Relaxed surfaces of Ag2Nb3AsS6 (Amm2)

Miller indices refer to the conventional cell with roughly a = 8.1 Å, b = 10.0 Å, c = 5.8 Å. A slab's termination, or an adsorbate's site, needn't be the most stable one. Unless it was free, the lattice is the bulk crystal's, which may come from another functional.

A (100) slab with Nb3S6 beyond the crystal's formula (2 Ag, 1 As, 6 Nb and 12 S atoms), relaxed in r2SCAN:
21
Lattice="5.728 0 0 -2.836 4.9767 0 0 0 26.0385" pbc="T T F"
S 4.005 0.347 7.419
S 1.163 2.001 7.43
S -1.681 3.651 7.419
Nb 0.189 0.325 8.95
Nb 3.078 2.01 8.977
Nb 0.223 3.669 8.977
S 4.026 0.351 10.55
S 1.148 1.976 10.517
S -1.689 3.672 10.55
Ag 4.294 0.915 13.019
As 1.099 1.891 13.019
Ag -1.331 4.184 13.019
S 4.026 0.351 15.489
S 1.148 1.976 15.522
S -1.689 3.672 15.489
Nb 0.189 0.325 17.089
Nb 3.078 2.01 17.062
Nb 0.223 3.669 17.062
S 4.005 0.347 18.62
S 1.163 2.001 18.609
S -1.681 3.651 18.62

A (100) slab (2 Ag, 1 As, 3 Nb and 6 S atoms), relaxed in RPBE with the first 6 atoms held:
12
Lattice="5.7941 0 0 -2.8691 5.0338 0 0 0 20.493" pbc="T T F"
Ag 4.433 1.492 6.256
Ag -0.898 4.59 6.256
As 1.217 2.094 6.366
S 4.067 0.366 8.697
S 1.162 2.001 8.721
S -1.696 3.714 8.697
Nb 0.18 0.31 10.295
Nb 3.142 2.032 10.283
Nb 0.21 3.736 10.283
S 1.175 2.023 11.783
S 4.057 0.351 11.855
S -1.704 3.699 11.855

A (100) slab with H added as an adsorbate (2 Ag, 1 As, 1 H, 3 Nb and 6 S atoms), relaxed in RPBE with the first 6 atoms held:
13
Lattice="5.7941 0 0 -2.8691 5.0338 0 0 0 20.493" pbc="T T F"
Ag 4.433 1.492 6.256
Ag -0.898 4.59 6.256
As 1.217 2.094 6.366
S 4.067 0.366 8.697
S 1.162 2.001 8.721
S -1.696 3.714 8.697
Nb 0.163 0.361 10.286
Nb 3.113 1.992 10.274
Nb 0.256 3.729 10.272
S 1.175 2.027 11.836
S -1.706 3.701 11.788
S 4.057 0.351 11.88
H -1.702 3.7 13.15

A (100) slab with H added as an adsorbate (2 Ag, 1 As, 1 H, 3 Nb and 6 S atoms), relaxed in RPBE with the first 6 atoms held:
13
Lattice="5.7941 0 0 -2.8691 5.0338 0 0 0 20.493" pbc="T T F"
Ag 4.433 1.492 6.256
Ag -0.898 4.59 6.256
As 1.217 2.094 6.366
S 4.067 0.366 8.697
S 1.162 2.001 8.721
S -1.696 3.714 8.697
Nb 0.177 0.304 10.314
Nb 3.133 2.038 10.303
Nb 0.219 3.731 10.303
H 2.146 3.693 10.305
S 1.155 1.988 11.842
S 4.039 0.379 11.901
S -1.671 3.697 11.901

A (100) slab with N added as an adsorbate (2 Ag, 1 As, 1 N, 3 Nb and 6 S atoms), relaxed in RPBE with the first 6 atoms held:
13
Lattice="5.7941 0 0 -2.8691 5.0338 0 0 0 20.493" pbc="T T F"
S 4.06 0.354 6.157
S 1.174 2.02 6.198
S -1.703 3.703 6.157
Nb 0.191 0.329 7.718
Nb 3.118 2.037 7.718
Nb 0.226 3.717 7.718
S 4.059 0.34 9.293
S 1.188 2.026 9.287
S -1.704 3.716 9.302
Ag 4.367 0.841 11.707
As 1.278 2.269 12.034
Ag -1.131 4.594 12.043
N -0.357 2.532 12.565

A (100) slab (2 Ag, 1 As, 3 Nb and 6 S atoms), relaxed in RPBE with the first 6 atoms held:
12
Lattice="5.7941 0 0 -2.8691 5.0338 0 0 0 20.493" pbc="T T F"
S 4.06 0.354 6.157
S 1.174 2.02 6.198
S -1.703 3.703 6.157
Nb 0.191 0.329 7.718
Nb 3.118 2.037 7.718
Nb 0.226 3.717 7.718
S 4.069 0.357 9.291
S 1.172 2.016 9.322
S -1.705 3.712 9.291
Ag 4.428 1.455 11.746
As 1.21 2.079 11.668
Ag -0.922 4.562 11.746

A (100) slab with O added as an adsorbate (2 Ag, 1 As, 3 Nb, 1 O and 6 S atoms), relaxed in RPBE with the first 6 atoms held:
13
Lattice="5.7941 0 0 -2.8691 5.0338 0 0 0 20.493" pbc="T T F"
S 4.06 0.354 6.157
S 1.174 2.02 6.198
S -1.703 3.703 6.157
Nb 0.191 0.329 7.718
Nb 3.118 2.037 7.718
Nb 0.226 3.717 7.718
S 4.055 0.357 9.287
S 1.177 2.026 9.305
S -1.698 3.7 9.287
Ag 3.222 0.236 11.822
As 1.17 2.013 11.819
Ag -1.391 2.916 11.822
O 2.024 3.483 12.228

A (100) slab with O added as an adsorbate (2 Ag, 1 As, 3 Nb, 1 O and 6 S atoms), relaxed in RPBE with the first 6 atoms held:
13
Lattice="5.7941 0 0 -2.8691 5.0338 0 0 0 20.493" pbc="T T F"
S 4.06 0.354 6.157
S 1.174 2.02 6.198
S -1.703 3.703 6.157
Nb 0.191 0.329 7.718
Nb 3.118 2.037 7.718
Nb 0.226 3.717 7.718
S 4.072 0.356 9.289
S 1.176 2.02 9.306
S -1.713 3.697 9.29
Ag 4.391 1.178 11.825
As 1.165 2.066 11.803
Ag 3.233 3.854 11.813
O 2.016 0.598 12.223

A (100) slab with CO added as an adsorbate (2 Ag, 1 As, 1 C, 3 Nb, 1 O and 6 S atoms), relaxed in RPBE with the first 6 atoms held:
14
Lattice="5.7941 0 0 -2.8691 5.0338 0 0 0 20.493" pbc="T T F"
S 4.06 0.354 6.157
S 1.174 2.02 6.198
S -1.703 3.703 6.157
Nb 0.191 0.329 7.718
Nb 3.118 2.037 7.718
Nb 0.226 3.717 7.718
S 4.068 0.355 9.29
S 1.172 2 9.307
S -1.71 3.716 9.304
As 1.199 1.998 11.632
Ag 4.243 1.417 11.712
Ag -1.68 4.517 11.959
C -1.73 3.173 13.611
O 4.016 2.831 14.713

A (100) slab with CO added as an adsorbate (2 Ag, 1 As, 1 C, 3 Nb, 1 O and 6 S atoms), relaxed in RPBE with the first 6 atoms held:
14
Lattice="5.7941 0 0 -2.8691 5.0338 0 0 0 20.493" pbc="T T F"
Ag 4.433 1.492 6.256
Ag -0.898 4.59 6.256
As 1.217 2.094 6.366
S 4.067 0.366 8.697
S 1.162 2.001 8.721
S -1.696 3.714 8.697
Nb 0.18 0.31 10.296
Nb 3.142 2.033 10.283
Nb 0.21 3.736 10.283
S 1.175 2.022 11.783
S 4.057 0.351 11.855
S -1.704 3.698 11.855
O 2.444 3.507 15.957
C 1.307 3.56 16.019

A (100) slab (4 Ag, 2 As, 6 Nb and 12 S atoms), relaxed in r2SCAN with the first 9 atoms held:
24
Lattice="5.728 0 0 -2.836 4.9767 0 0 0 28.5138" pbc="T T F"
Ag 4.288 0.928 13.019
As 1.101 1.894 13.019
Ag -1.317 4.185 13.019
S 4.017 0.356 15.495
S 1.147 1.974 15.535
S -1.679 3.666 15.495
Nb 0.184 0.317 17.072
Nb 3.081 2.01 17.072
Nb 0.221 3.672 17.072
S 4.001 0.341 7.421
S 1.158 1.993 7.428
S -1.684 3.645 7.421
Nb 0.185 0.318 8.951
Nb 3.071 2.006 8.979
Nb 0.222 3.661 8.979
S 1.143 1.968 10.52
S 4.022 0.345 10.552
S -1.691 3.665 10.552
S 4.015 0.348 18.643
S -1.685 3.66 18.643
S 1.161 1.998 18.653
Ag 4.284 1.739 20.946
Ag -0.61 4.583 20.946
As 1.202 2.068 20.956
